Relaxed surfaces of FeGe (P213)

Miller indices refer to the conventional cell with roughly a = 4.7 Å. A slab's termination, or an adsorbate's site, needn't be the most stable one. Unless it was free, the lattice is the bulk crystal's, which may come from another functional.

A (100) slab (12 Fe and 12 Ge atoms), relaxed in r2SCAN:
24
Lattice="4.6428 0 0 0 4.7436 0 0 0 27.0653" pbc="T T F"
Ge 3.146 2.219 6.995
Fe 0.757 3.243 7.219
Ge 0.681 0.83 7.683
Fe 2.951 4.48 7.976
Fe 4.03 2.032 9.445
Ge 1.625 3.145 9.527
Ge 3.913 4.497 10.254
Fe 1.652 0.865 10.378
Fe 0.627 3.248 11.829
Ge 3.078 2.109 11.9
Ge 0.754 0.771 12.708
Fe 2.959 4.386 12.784
Fe 3.996 2.014 14.233
Ge 1.558 3.142 14.308
Ge 3.878 4.48 15.117
Fe 1.686 0.876 15.187
Fe 0.66 3.237 16.638
Ge 3.042 2.125 16.762
Ge 0.688 0.773 17.488
Fe 2.926 4.403 17.571
Fe 4.005 2.108 19.041
Ge 1.632 3.202 19.333
Fe 1.556 0.871 19.797
Ge 3.81 4.59 20.022

A (110) slab (16 Fe and 16 Ge atoms, net moment 1 μB), relaxed in r2SCAN:
32
Lattice="4.6428 0 0 0 6.7349 0 0 0 27.208" pbc="T T F"
Ge 1.731 1.567 7.011
Ge 0.639 5.705 7.52
Fe 4.124 1.021 7.862
Fe 2.884 5.084 8.475
Fe 0.726 3.498 8.577
Ge 3.102 2.788 9.236
Fe 1.632 0.803 9.372
Ge 3.85 6.703 10.048
Ge 1.499 5.202 10.433
Ge 0.75 2.385 10.992
Fe 3.948 4.3 11.143
Fe 2.955 1.661 11.855
Fe 0.57 0.153 12.015
Fe 1.662 4.198 12.651
Ge 3.017 6.165 12.846
Ge 3.866 3.361 13.407
Ge 1.544 1.836 13.801
Ge 0.696 5.766 14.362
Fe 3.984 0.998 14.557
Fe 2.891 5.043 15.193
Fe 0.634 3.535 15.353
Fe 1.627 0.896 16.065
Ge 3.071 2.811 16.216
Ge 3.82 6.729 16.775
Ge 1.529 5.228 17.16
Fe 3.953 4.393 17.836
Ge 0.781 2.408 17.972
Fe 3.048 1.699 18.631
Fe 0.562 0.112 18.733
Fe 1.803 4.176 19.346
Ge 2.961 6.226 19.688
Ge 4.053 3.63 20.197

A (201) slab (20 Fe and 20 Ge atoms), relaxed in r2SCAN:
40
Lattice="4.7436 0 0 0 10.4441 0 0 0 25.111" pbc="T T F"
Ge 0.622 0.087 7.239
Ge 1.766 6.778 7.597
Fe 2.974 10.342 8.015
Fe 1.769 2.13 8.393
Ge 1.016 4.414 8.479
Fe 4.172 6.249 8.524
Ge 4.118 1.993 8.727
Fe 0.547 8.612 8.803
Ge 2.982 8.271 9.407
Ge 1.62 0.206 9.972
Fe 2.875 3.834 9.957
Fe 1.789 6.278 10.224
Fe 4.105 10.133 10.666
Fe 0.498 2.202 10.923
Ge 4.114 5.705 10.916
Ge 0.616 8.189 11.372
Ge 2.956 1.878 11.601
Ge 1.615 4.344 11.946
Fe 2.91 7.836 12.095
Fe 1.73 10.414 12.459
Fe 4.102 3.784 12.653
Fe 0.538 6.361 13.016
Ge 3.986 9.853 13.165
Ge 0.584 1.876 13.51
Ge 2.988 6.009 13.739
Fe 2.87 1.553 14.187
Ge 1.742 8.493 14.195
Fe 1.733 4.065 14.445
Fe 4.161 7.919 14.887
Ge 3.992 3.548 15.14
Fe 0.503 10.363 15.154
Ge 0.611 5.927 15.705
Fe 2.919 5.586 16.309
Ge 1.746 1.76 16.385
Fe 1.801 7.949 16.587
Ge 3.387 9.785 16.63
Fe 4.141 1.624 16.718
Fe 0.602 3.855 17.097
Ge 4.138 7.421 17.514
Ge 2.994 3.666 17.873

A (210) slab (20 Fe and 20 Ge atoms, net moment 0.8 μB), relaxed in r2SCAN:
40
Lattice="4.6428 0 0 0 10.6237 0 0 0 23.4798" pbc="T T F"
Ge 2.931 5.39 7.036
Ge 0.653 8.567 7.041
Fe 1.701 3.362 7.195
Ge 1.659 0.85 7.296
Ge 3.987 2.47 7.405
Fe 0.533 6.183 7.437
Fe 2.944 7.693 7.678
Fe 4.082 10.485 7.943
Ge 0.654 4.372 9.124
Fe 1.696 9.822 9.152
Fe 0.691 1.942 9.442
Ge 1.536 7.172 9.548
Ge 3.9 8.752 9.649
Fe 2.902 3.477 9.727
Ge 3.091 1.048 9.942
Fe 3.928 6.184 10.01
Ge 0.745 0.145 11.281
Fe 1.651 5.586 11.388
Fe 0.64 8.352 11.581
Ge 1.531 3.007 11.673
Ge 3.852 4.523 11.807
Fe 2.962 9.803 11.898
Fe 3.972 1.944 12.092
Ge 3.066 7.385 12.198
Fe 1.606 1.346 13.47
Ge 0.77 6.482 13.538
Fe 0.58 4.054 13.753
Ge 1.579 9.402 13.831
Ge 3.857 0.358 13.932
Fe 3.012 5.589 14.038
Fe 4.017 8.332 14.327
Ge 2.975 3.158 14.356
Fe 1.761 7.669 15.536
Fe 0.623 10.462 15.802
Fe 2.854 1.348 16.042
Ge 1.666 5.06 16.075
Ge 3.98 6.681 16.184
Fe 4.022 4.169 16.285
Ge 0.609 2.14 16.443
Ge 2.975 9.587 16.439

A (110) slab (48 Fe and 48 Ge atoms, net moment 2.8 μB), relaxed in r2SCAN:
96
Lattice="4.6428 0 0 0 20.2047 0 0 0 27.208" pbc="T T F"
Ge 4.64 7.545 7.508
Ge 4.389 1.555 7.774
Ge 4.444 15.179 7.787
Ge 3.252 5.533 8.226
Ge 3.403 12.565 8.34
Ge 3.312 19.237 8.277
Fe 2.28 7.682 8.544
Fe 2.136 1.068 8.649
Fe 2.193 14.601 8.648
Fe 0.905 5.149 9.208
Ge 0.87 9.556 9.248
Fe 1.036 11.928 9.231
Fe 0.917 18.637 9.243
Fe 3.398 3.465 9.372
Fe 3.143 10.377 9.422
Fe 3.432 17.057 9.359
Ge 1.126 2.858 10.023
Fe 4.268 7.651 10.036
Ge 1.161 16.352 10.026
Fe 4.348 14.359 10.135
Fe 4.313 0.86 10.156
Ge 1.887 0.038 10.839
Ge 1.845 6.83 10.776
Ge 1.927 13.521 10.83
Ge 4.17 5.265 11.152
Ge 4.222 11.975 11.17
Ge 4.186 18.747 11.214
Ge 3.348 9.204 11.656
Ge 3.42 2.459 11.769
Ge 3.434 15.938 11.765
Fe 1.983 4.389 11.901
Fe 1.992 17.85 11.932
Fe 1.996 11.188 11.954
Fe 0.984 1.735 12.631
Fe 0.87 8.45 12.574
Fe 0.982 15.194 12.621
Fe 3.307 6.969 12.727
Fe 3.258 0.227 12.796
Fe 3.311 13.708 12.781
Fe 4.337 4.287 13.396
Fe 4.308 11.009 13.413
Fe 4.342 17.749 13.436
Ge 1.086 6.233 13.575
Ge 1.08 12.968 13.621
Ge 1.059 19.712 13.628
Ge 1.896 3.445 14.164
Ge 1.88 10.152 14.153
Ge 1.903 16.906 14.187
Ge 4.222 1.917 14.574
Ge 4.193 8.661 14.556
Ge 4.234 15.393 14.583
Ge 3.382 5.85 15.108
Ge 3.39 12.577 15.128
Ge 3.376 19.316 15.144
Fe 2.02 1.079 15.329
Fe 2.001 7.805 15.285
Fe 2.032 14.547 15.322
Fe 0.929 5.124 15.944
Fe 0.949 11.857 15.964
Fe 0.93 18.591 15.973
Fe 3.301 3.62 16.108
Fe 3.271 10.351 16.115
Fe 3.314 17.087 16.134
Fe 4.299 0.978 16.838
Fe 4.285 7.709 16.812
Fe 4.302 14.444 16.839
Ge 1.1 2.894 16.976
Ge 1.086 9.619 16.976
Ge 1.109 16.355 16.994
Ge 1.851 0.077 17.548
Ge 1.843 6.814 17.519
Ge 1.855 13.544 17.542
Ge 4.199 5.305 17.908
Ge 4.201 12.036 17.918
Ge 4.205 18.776 17.938
Fe 1.983 4.474 18.593
Fe 1.983 11.204 18.606
Fe 1.987 17.939 18.613
Ge 3.45 2.488 18.734
Ge 3.445 9.218 18.727
Ge 3.459 15.953 18.753
Fe 1.075 1.783 19.398
Fe 1.07 8.511 19.381
Fe 1.083 15.242 19.407
Fe 3.238 0.195 19.505
Fe 3.229 6.921 19.48
Fe 3.24 13.655 19.502
Fe 4.469 4.26 20.102
Fe 4.468 10.984 20.108
Fe 4.484 17.723 20.123
Ge 0.985 6.308 20.441
Ge 0.992 13.03 20.455
Ge 0.993 19.78 20.461
Ge 2.074 3.72 20.958
Ge 2.074 10.43 20.961
Ge 2.088 17.176 20.972
